Relaxed surfaces of NdNi2Ge2 (I4/mmm)

Miller indices refer to the conventional cell with roughly a = 4.1 Å, c = 9.8 Å. A slab's termination, or an adsorbate's site, needn't be the most stable one. Unless it was free, the lattice is the bulk crystal's, which may come from another functional.

A (103) slab (6 Ge, 3 Nd and 6 Ni atoms), relaxed in RPBE:
15
Lattice="4.1913 0 0 -2.0956 8.018 0 0 0 22.0231" pbc="T T F"
Ni 2.096 1.409 8.193
Ge 0 7.082 8.163
Ge 0 2.401 8.479
Nd 2.096 4.809 8.557
Ni 2.096 7.988 8.935
Ni 0 6.217 10.439
Ge 0 3.845 10.79
Nd 2.096 1.445 11.012
Ge 2.096 7.064 11.233
Ni 2.095 4.692 11.584
Ni 0 2.921 13.088
Ge 0 0.49 13.544
Nd 0 6.1 13.466
Ni 2.095 1.481 13.83
Ge 2.095 3.826 13.86

A (103) slab with H added as an adsorbate (12 Ge, 1 H, 6 Nd and 12 Ni atoms), relaxed in RPBE with the first 16 atoms held:
31
Lattice="2.0956 8.018 0 -8.3826 0 0 0 0 22.0231" pbc="T T F"
Ni -6.287 1.409 6.943
Ni -2.095 1.409 6.943
Ge -4.191 7.082 6.913
Ge 0 7.082 6.913
Ge -4.191 2.401 7.229
Ge 0 2.401 7.229
Nd -6.287 4.809 7.307
Nd -2.096 4.809 7.307
Ni -6.287 7.988 7.685
Ni -2.095 7.988 7.685
Ni -4.191 6.217 9.189
Ni 0 6.217 9.189
Ge -4.192 3.845 9.54
Ge 0 3.845 9.54
Nd -6.287 1.445 9.762
Nd -2.096 1.445 9.762
Ge -6.286 7.063 9.977
Ge -2.096 7.072 9.977
Ni -6.289 4.694 10.35
Ni -2.095 4.711 10.291
Ni -4.2 2.935 11.856
Ni 0.008 2.924 11.855
Nd -4.14 6.117 12.245
Nd -0.053 6.13 12.242
Ge -4.192 0.517 12.269
Ge 0.003 0.484 12.26
Ge -2.094 3.805 12.521
Ni -6.292 1.473 12.566
Ni -2.088 1.469 12.623
Ge -6.289 3.816 12.6
H -2.095 5.272 13.498

A (103) slab with H added as an adsorbate (12 Ge, 1 H, 6 Nd and 12 Ni atoms), relaxed in RPBE with the first 16 atoms held:
31
Lattice="2.0956 8.018 0 -8.3826 0 0 0 0 22.0231" pbc="T T F"
Ni -6.287 1.409 6.943
Ni -2.095 1.409 6.943
Ge -4.191 7.082 6.913
Ge 0 7.082 6.913
Ge -4.191 2.401 7.229
Ge 0 2.401 7.229
Nd -6.287 4.809 7.307
Nd -2.096 4.809 7.307
Ni -6.287 7.988 7.685
Ni -2.095 7.988 7.685
Ni -4.191 6.217 9.189
Ni 0 6.217 9.189
Ge -4.192 3.845 9.54
Ge 0 3.845 9.54
Nd -6.287 1.445 9.762
Nd -2.096 1.445 9.762
Ge -6.293 7.091 9.972
Ge -2.089 7.052 9.976
Ni -6.288 4.737 10.272
Ni -2.093 4.677 10.352
Ni -4.175 2.863 11.837
Ni -0.026 2.862 11.833
Nd -4.191 6.055 12.207
Ge -4.237 0.472 12.255
Ge 0.039 0.478 12.27
Nd -0.006 6.144 12.275
Ge -6.303 3.812 12.525
Ni -6.288 1.486 12.607
Ge -2.092 3.736 12.593
Ni -2.102 1.33 12.794
H -2.111 0.092 13.735

A (103) slab with H added as an adsorbate (12 Ge, 1 H, 6 Nd and 12 Ni atoms), relaxed in RPBE with the first 16 atoms held:
31
Lattice="2.0956 8.018 0 -8.3826 0 0 0 0 22.0231" pbc="T T F"
Ni -6.287 1.409 6.943
Ni -2.095 1.409 6.943
Ge -4.191 7.082 6.913
Ge 0 7.082 6.913
Ge -4.191 2.401 7.229
Ge 0 2.401 7.229
Nd -6.287 4.809 7.307
Nd -2.096 4.809 7.307
Ni -6.287 7.988 7.685
Ni -2.095 7.988 7.685
Ni -4.191 6.217 9.189
Ni 0 6.217 9.189
Ge -4.192 3.845 9.54
Ge 0 3.845 9.54
Nd -6.287 1.445 9.762
Nd -2.096 1.445 9.762
Ge -6.286 7.05 9.962
Ge -2.095 7.06 9.99
Ni -6.288 4.681 10.368
Ni -2.097 4.681 10.353
Ni -4.188 2.965 11.842
Ni 0.001 3.047 11.849
Ge -4.185 0.526 12.267
Ge 0 0.6 12.25
Nd -4.238 6.162 12.257
Nd 0.046 6.162 12.262
Ni -6.281 1.509 12.556
Ni -2.095 1.531 12.553
Ge -6.267 3.85 12.648
Ge -2.112 3.883 12.636
H -6.287 6.956 13.104

A (103) slab with N added as an adsorbate (12 Ge, 1 N, 6 Nd and 12 Ni atoms), relaxed in RPBE with the first 16 atoms held:
31
Lattice="2.0956 8.018 0 -8.3826 0 0 0 0 22.0231" pbc="T T F"
Ni -6.287 1.409 6.943
Ni -2.095 1.409 6.943
Ge -4.191 7.082 6.913
Ge 0 7.082 6.913
Ge -4.191 2.401 7.229
Ge 0 2.401 7.229
Nd -6.287 4.809 7.307
Nd -2.096 4.809 7.307
Ni -6.287 7.988 7.685
Ni -2.095 7.988 7.685
Ni -4.191 6.217 9.189
Ni 0 6.217 9.189
Ge -4.192 3.845 9.54
Ge 0 3.845 9.54
Nd -6.287 1.445 9.762
Nd -2.096 1.445 9.762
Ge -2.097 7.073 9.943
Ge -6.284 7.065 9.981
Ni -6.285 4.704 10.338
Ni -2.096 4.677 10.293
Ni 0.014 2.907 11.801
Ni -4.222 2.985 11.789
Ge -4.209 0.615 12.155
Ge 0.023 0.488 12.281
Nd -4.066 6.134 12.409
Nd -0.122 6.164 12.399
Ni -2.085 1.417 12.604
Ni -6.294 1.497 12.612
Ge -2.092 3.72 12.593
Ge -6.307 3.825 12.572
N -2.084 5.411 13.343
